Relaxed crystal structures

Al2SiCN2 (P63mc), relaxed in r2SCAN:
{"group": "P6_3mc", "cell": {"a": 3.095, "c": 15.035}, "sites": [["Si", "2b", "1/3", "2/3", 0], ["N", "2b", "1/3", "2/3", 0.1212], ["Al", "2b", "1/3", "2/3", 0.3296], ["C", "2b", "1/3", "2/3", 0.4639], ["Al", "2b", "1/3", "2/3", 0.6621], ["N", "2b", "1/3", "2/3", 0.7868]]}

Al2SiCN2 (P63mc), relaxed in r2SCANh:
{"group": "P6_3mc", "cell": {"a": 3.089, "c": 14.998}, "sites": [["Si", "2b", "1/3", "2/3", 0], ["N", "2b", "1/3", "2/3", 0.1212], ["Al", "2b", "1/3", "2/3", 0.3295], ["C", "2b", "1/3", "2/3", 0.4639], ["Al", "2b", "1/3", "2/3", 0.662], ["N", "2b", "1/3", "2/3", 0.7867]]}
